Relaxed structures: Pm-3m MgAg(100) on Pna21 MgSiN2(100)

6 cells of MgAg(100) on 2 of MgSiN2(100), with [010] along [010]; the film is strained by +0.9% and −1.9% in the plane and +0.9% along its normal. The learned potential PET-MAD placed the film on the substrate, for up to three pairs of terminations. DFT then relaxed up to 6 Å on each side of the interface, with the rest of the substrate held and the rest of the film rigid, and the same atoms of each slab alone.

The interface (24 Ag, 52 Mg, 56 N and 28 Si atoms), relaxed in r2SCAN+rVV10:
160
Lattice="0 6.4453 0 -9.9478 0 0 0 0 44.8" pbc="T T F"
N -9.553 5.487 7.294
N -4.579 5.487 7.294
Mg -7.543 5.611 7.341
Mg -2.569 5.611 7.341
N -9.253 2.598 7.642
N -4.279 2.598 7.642
Si -7.636 2.469 7.856
Si -2.662 2.469 7.856
N -6.752 3.856 8.085
N -1.778 3.856 8.085
Si -4.991 4.114 8.148
Si -0.017 4.114 8.148
Mg -4.978 0.757 8.193
Mg -0.004 0.757 8.193
N -7.063 0.973 8.392
N -2.089 0.973 8.392
N -9.584 4.202 9.915
N -4.61 4.202 9.915
Si -7.539 0.785 10.121
Si -2.565 0.785 10.121
Mg -7.463 4.057 10.091
Mg -2.489 4.057 10.091
N -9.252 0.611 10.207
N -4.278 0.611 10.207
N -6.755 5.838 10.736
N -1.781 5.838 10.736
Si -5.024 5.625 10.83
Si -0.05 5.625 10.83
Mg -4.976 2.423 10.894
Mg -0.002 2.423 10.894
N -7.082 2.216 11.026
N -2.108 2.216 11.026
N -9.565 5.444 12.522
N -4.591 5.444 12.522
Si -7.525 2.414 12.725
Si -2.551 2.414 12.725
Mg -7.463 5.654 12.653
Mg -2.489 5.654 12.653
N -9.254 2.606 12.838
N -4.28 2.606 12.838
N -6.767 3.839 13.352
N -1.793 3.839 13.352
Mg -4.976 0.792 13.536
Mg -0.003 0.792 13.536
Si -5.038 4.031 13.464
Si -0.065 4.031 13.464
N -7.078 1.001 13.668
N -2.104 1.001 13.668
N -9.565 4.224 15.152
N -4.591 4.224 15.152
Mg -7.463 4.014 15.284
Mg -2.489 4.014 15.284
Si -7.525 0.809 15.355
Si -2.551 0.809 15.355
N -9.254 0.616 15.468
N -4.28 0.616 15.468
N -6.767 5.829 15.982
N -1.793 5.829 15.982
Si -5.038 5.637 16.095
Si -0.065 5.637 16.095
Mg -4.976 2.431 16.166
Mg -0.003 2.431 16.166
N -7.078 2.221 16.298
N -2.104 2.221 16.298
N -9.565 5.444 17.783
N -4.591 5.444 17.783
Mg -7.463 5.654 17.914
Mg -2.489 5.654 17.914
Si -7.525 2.414 17.986
Si -2.551 2.414 17.986
N -9.254 2.606 18.098
N -4.28 2.606 18.098
N -6.767 3.839 18.613
N -1.793 3.839 18.613
Si -5.038 4.031 18.725
Si -0.065 4.031 18.725
Mg -4.976 0.792 18.797
Mg -0.003 0.792 18.797
N -7.078 1.001 18.929
N -2.104 1.001 18.929
N -9.554 4.218 20.413
N -4.598 4.225 20.413
Mg -2.493 3.993 20.529
Si -7.527 0.806 20.63
Si -2.541 0.798 20.611
Mg -7.46 4.018 20.552
N -9.256 0.613 20.73
N -4.276 0.625 20.733
N -1.792 5.805 21.227
Si -5.041 5.644 21.349
Si -0.062 5.63 21.341
N -6.771 5.828 21.27
Mg -5.013 2.43 21.43
N -2.057 2.21 21.531
Mg -9.889 2.437 21.466
N -7.11 2.226 21.587
N -9.573 5.438 23.041
N -4.569 5.447 23.022
Si -2.538 2.339 23.201
Mg -2.483 5.545 23.152
Si -7.454 2.329 23.332
N -4.243 2.651 23.325
Mg -7.439 5.641 23.255
N -9.208 2.565 23.466
N -1.779 3.733 23.931
N -6.706 3.787 23.974
Si -0.055 4.047 24.039
Si -4.992 4.067 23.973
Mg -4.76 0.81 24.091
Mg -0.171 0.797 24.059
N -2.285 0.9 24.144
N -6.886 0.97 24.255
Mg -2.629 3.16 25.841
Mg -2.566 0.085 26.049
Mg -6.518 2.952 25.95
Mg -6.674 0.007 26.084
Mg -9.502 2.969 26.468
Mg -9.566 5.877 26.577
Ag -4.598 4.757 26.848
Ag -4.572 1.411 27.429
Ag -1.227 1.432 27.93
Ag -7.683 4.548 27.925
Ag -1.481 4.553 27.948
Ag -7.928 1.398 28.021
Mg -3.044 2.949 29.411
Mg -6.099 2.961 29.413
Mg -6.105 6.199 29.389
Mg -3.029 6.219 29.388
Mg -9.557 3.041 29.555
Mg -9.561 6.161 29.557
Ag -7.89 1.362 31.13
Ag -4.574 1.362 31.13
Ag -1.258 1.362 31.13
Ag -7.89 4.585 31.13
Ag -4.574 4.585 31.13
Ag -1.258 4.585 31.13
Mg -9.548 2.974 32.788
Mg -6.232 2.974 32.788
Mg -2.916 2.974 32.788
Mg -9.548 6.196 32.788
Mg -6.232 6.196 32.788
Mg -2.916 6.196 32.788
Ag -7.892 1.363 34.415
Ag -4.576 1.363 34.415
Ag -1.26 1.363 34.415
Ag -7.892 4.585 34.415
Ag -4.576 4.585 34.415
Ag -1.26 4.585 34.415
Mg -9.55 2.973 36.09
Mg -6.234 2.973 36.09
Mg -2.918 2.973 36.09
Mg -9.55 6.195 36.09
Mg -6.234 6.195 36.09
Mg -2.918 6.195 36.09
Ag -7.892 1.363 37.655
Ag -4.576 1.363 37.655
Ag -1.26 1.363 37.655
Ag -7.892 4.585 37.655
Ag -4.576 4.585 37.655
Ag -1.26 4.585 37.655

The strained slab of Pm-3m MgAg(100) alone (24 Ag and 24 Mg atoms), relaxed in r2SCAN+rVV10:
48
Lattice="0 6.4453 0 -9.9478 0 0 0 0 25.6" pbc="T T F"
Mg -9.519 2.842 7.026
Mg -6.203 2.841 7.026
Mg -2.888 2.841 7.026
Mg -9.519 6.064 7.026
Mg -6.204 6.064 7.026
Mg -2.887 6.064 7.026
Ag -7.862 1.23 8.589
Ag -4.545 1.229 8.588
Ag -1.229 1.23 8.588
Ag -7.861 4.452 8.589
Ag -4.545 4.453 8.588
Ag -1.23 4.453 8.588
Mg -9.52 2.841 10.294
Mg -6.203 2.841 10.294
Mg -2.888 2.841 10.294
Mg -9.519 6.064 10.294
Mg -6.204 6.064 10.294
Mg -2.887 6.064 10.294
Ag -7.861 1.23 11.969
Ag -4.545 1.23 11.969
Ag -1.23 1.23 11.969
Ag -7.861 4.453 11.969
Ag -4.545 4.453 11.969
Ag -1.23 4.453 11.969
Mg -9.519 2.841 13.626
Mg -6.203 2.841 13.626
Mg -2.887 2.841 13.626
Mg -9.519 6.064 13.626
Mg -6.203 6.064 13.626
Mg -2.887 6.064 13.626
Ag -7.863 1.231 15.254
Ag -4.547 1.231 15.254
Ag -1.231 1.231 15.254
Ag -7.863 4.453 15.254
Ag -4.547 4.453 15.254
Ag -1.231 4.453 15.254
Mg -9.521 2.84 16.929
Mg -6.205 2.84 16.929
Mg -2.889 2.84 16.929
Mg -9.521 6.063 16.929
Mg -6.205 6.063 16.929
Mg -2.889 6.063 16.929
Ag -7.864 1.23 18.493
Ag -4.548 1.23 18.493
Ag -1.232 1.23 18.493
Ag -7.864 4.453 18.493
Ag -4.548 4.453 18.493
Ag -1.232 4.453 18.493

The interface (24 Ag, 52 Mg, 56 N and 28 Si atoms), relaxed in r2SCAN+rVV10:
160
Lattice="0 6.4453 0 -9.9478 0 0 0 0 44.8" pbc="T T F"
N -9.553 5.487 7.232
N -4.579 5.487 7.232
Mg -7.543 5.611 7.279
Mg -2.569 5.611 7.279
N -9.253 2.598 7.58
N -4.279 2.598 7.58
Si -7.636 2.469 7.794
Si -2.662 2.469 7.794
N -6.752 3.856 8.024
N -1.778 3.856 8.024
Mg -4.978 0.757 8.131
Mg -0.004 0.757 8.131
Si -4.991 4.114 8.085
Si -0.017 4.114 8.085
N -7.063 0.973 8.33
N -2.089 0.973 8.33
N -9.584 4.202 9.853
N -4.61 4.202 9.853
Mg -7.463 4.057 10.03
Mg -2.489 4.057 10.03
N -9.252 0.611 10.145
N -4.278 0.611 10.145
Si -7.539 0.785 10.059
Si -2.565 0.785 10.059
N -6.755 5.838 10.674
N -1.781 5.838 10.674
Mg -4.976 2.423 10.832
Mg -0.002 2.423 10.832
Si -5.024 5.625 10.768
Si -0.05 5.625 10.768
N -7.082 2.216 10.964
N -2.108 2.216 10.964
N -9.565 5.444 12.46
N -4.591 5.444 12.46
Mg -7.463 5.654 12.591
Mg -2.489 5.654 12.591
Si -7.525 2.414 12.663
Si -2.551 2.414 12.663
N -9.254 2.606 12.776
N -4.28 2.606 12.776
N -6.767 3.839 13.29
N -1.793 3.839 13.29
Si -5.038 4.031 13.402
Si -0.065 4.031 13.402
Mg -4.976 0.792 13.474
Mg -0.003 0.792 13.474
N -7.078 1.001 13.606
N -2.104 1.001 13.606
N -9.565 4.224 15.09
N -4.591 4.224 15.09
Mg -7.463 4.014 15.222
Mg -2.489 4.014 15.222
Si -7.525 0.809 15.293
Si -2.551 0.809 15.293
N -9.254 0.616 15.406
N -4.28 0.616 15.406
N -6.767 5.829 15.92
N -1.793 5.829 15.92
Si -5.038 5.637 16.033
Si -0.065 5.637 16.033
Mg -4.976 2.431 16.104
Mg -0.003 2.431 16.104
N -7.078 2.221 16.236
N -2.104 2.221 16.236
N -9.565 5.444 17.721
N -4.591 5.444 17.721
Si -7.525 2.414 17.924
Si -2.551 2.414 17.924
Mg -7.463 5.654 17.852
Mg -2.489 5.654 17.852
N -9.254 2.606 18.037
N -4.28 2.606 18.037
N -6.767 3.839 18.551
N -1.793 3.839 18.551
Mg -4.976 0.792 18.735
Mg -0.003 0.792 18.735
Si -5.038 4.031 18.663
Si -0.065 4.031 18.663
N -7.078 1.001 18.867
N -2.104 1.001 18.867
N -4.598 4.228 20.349
N -9.559 4.224 20.351
Mg -7.463 4.032 20.492
Mg -2.493 4.011 20.476
Si -7.525 0.816 20.567
Si -2.537 0.814 20.555
N -9.253 0.609 20.67
N -4.271 0.622 20.662
N -6.766 5.84 21.2
N -1.789 5.822 21.167
Mg -5.018 2.414 21.326
Si -5.042 5.65 21.276
Si -0.066 5.633 21.282
Mg -9.912 2.427 21.368
N -7.117 2.245 21.502
N -2.075 2.235 21.471
N -9.568 5.431 22.991
N -4.547 5.445 22.957
Mg -2.475 5.611 23.11
Si -2.534 2.38 23.168
N -4.262 2.605 23.231
Mg -7.465 5.673 23.197
Si -7.481 2.37 23.251
N -9.235 2.569 23.354
N -1.8 3.815 23.817
N -6.727 3.853 23.78
Si -5.035 4.012 23.76
Si -0.094 3.998 23.875
Mg -4.844 0.787 24.009
Mg -0.122 0.77 24.004
N -2.18 0.935 24.012
N -6.929 0.972 24.062
Ag -3.074 4.146 25.855
Ag -2.653 0.931 26.137
Ag -6.279 4.159 26.099
Ag -6.604 0.961 26.215
Ag -9.453 4.288 26.314
Ag -9.467 0.864 26.614
Mg -4.552 2.524 27.572
Mg -4.557 5.789 27.555
Mg -1.265 2.64 27.778
Mg -1.333 5.689 27.826
Mg -7.859 2.643 27.94
Mg -7.776 5.703 27.991
Ag -2.939 0.956 29.347
Ag -6.118 0.965 29.383
Ag -9.563 0.936 29.522
Ag -6.056 4.143 29.458
Ag -2.978 4.144 29.453
Ag -9.578 4.181 29.512
Mg -7.868 2.553 31.134
Mg -4.552 2.553 31.134
Mg -1.236 2.553 31.134
Mg -7.868 5.775 31.134
Mg -4.552 5.775 31.134
Mg -1.236 5.775 31.134
Ag -9.526 0.941 32.792
Ag -6.21 0.941 32.792
Ag -2.894 0.941 32.792
Ag -9.526 4.164 32.792
Ag -6.21 4.164 32.792
Ag -2.894 4.164 32.792
Mg -7.867 2.552 34.404
Mg -4.552 2.552 34.404
Mg -1.236 2.552 34.404
Mg -7.867 5.775 34.404
Mg -4.552 5.775 34.404
Mg -1.236 5.775 34.404
Ag -9.526 0.943 36.081
Ag -6.21 0.943 36.081
Ag -2.894 0.943 36.081
Ag -9.526 4.165 36.081
Ag -6.21 4.165 36.081
Ag -2.894 4.165 36.081
Mg -7.868 2.552 37.64
Mg -4.552 2.552 37.64
Mg -1.236 2.552 37.64
Mg -7.868 5.775 37.64
Mg -4.552 5.775 37.64
Mg -1.236 5.775 37.64

The strained slab of Pm-3m MgAg(100) alone (24 Ag and 24 Mg atoms), relaxed in r2SCAN+rVV10:
48
Lattice="0 6.4453 0 -9.9478 0 0 0 0 25.6" pbc="T T F"
Ag -9.523 0.945 7.071
Ag -6.207 0.945 7.071
Ag -2.891 0.945 7.071
Ag -9.523 4.167 7.071
Ag -6.207 4.167 7.071
Ag -2.891 4.167 7.071
Mg -7.864 2.555 8.636
Mg -4.548 2.555 8.636
Mg -1.232 2.555 8.636
Mg -7.864 5.778 8.636
Mg -4.548 5.778 8.636
Mg -1.232 5.778 8.636
Ag -9.523 0.944 10.343
Ag -6.207 0.944 10.343
Ag -2.891 0.944 10.343
Ag -9.523 4.167 10.343
Ag -6.207 4.167 10.343
Ag -2.891 4.167 10.343
Mg -7.864 2.556 11.981
Mg -4.548 2.556 11.981
Mg -1.232 2.556 11.981
Mg -7.864 5.778 11.981
Mg -4.548 5.778 11.981
Mg -1.232 5.778 11.981
Ag -9.522 0.944 13.638
Ag -6.206 0.944 13.638
Ag -2.89 0.944 13.638
Ag -9.522 4.167 13.638
Ag -6.206 4.167 13.638
Ag -2.89 4.167 13.638
Mg -7.864 2.555 15.25
Mg -4.548 2.555 15.25
Mg -1.232 2.555 15.25
Mg -7.864 5.778 15.25
Mg -4.548 5.778 15.25
Mg -1.232 5.778 15.25
Ag -9.522 0.945 16.927
Ag -6.206 0.945 16.927
Ag -2.89 0.945 16.927
Ag -9.522 4.168 16.927
Ag -6.206 4.168 16.927
Ag -2.89 4.168 16.927
Mg -7.865 2.555 18.486
Mg -4.549 2.555 18.486
Mg -1.233 2.555 18.486
Mg -7.865 5.778 18.486
Mg -4.549 5.778 18.486
Mg -1.233 5.778 18.486
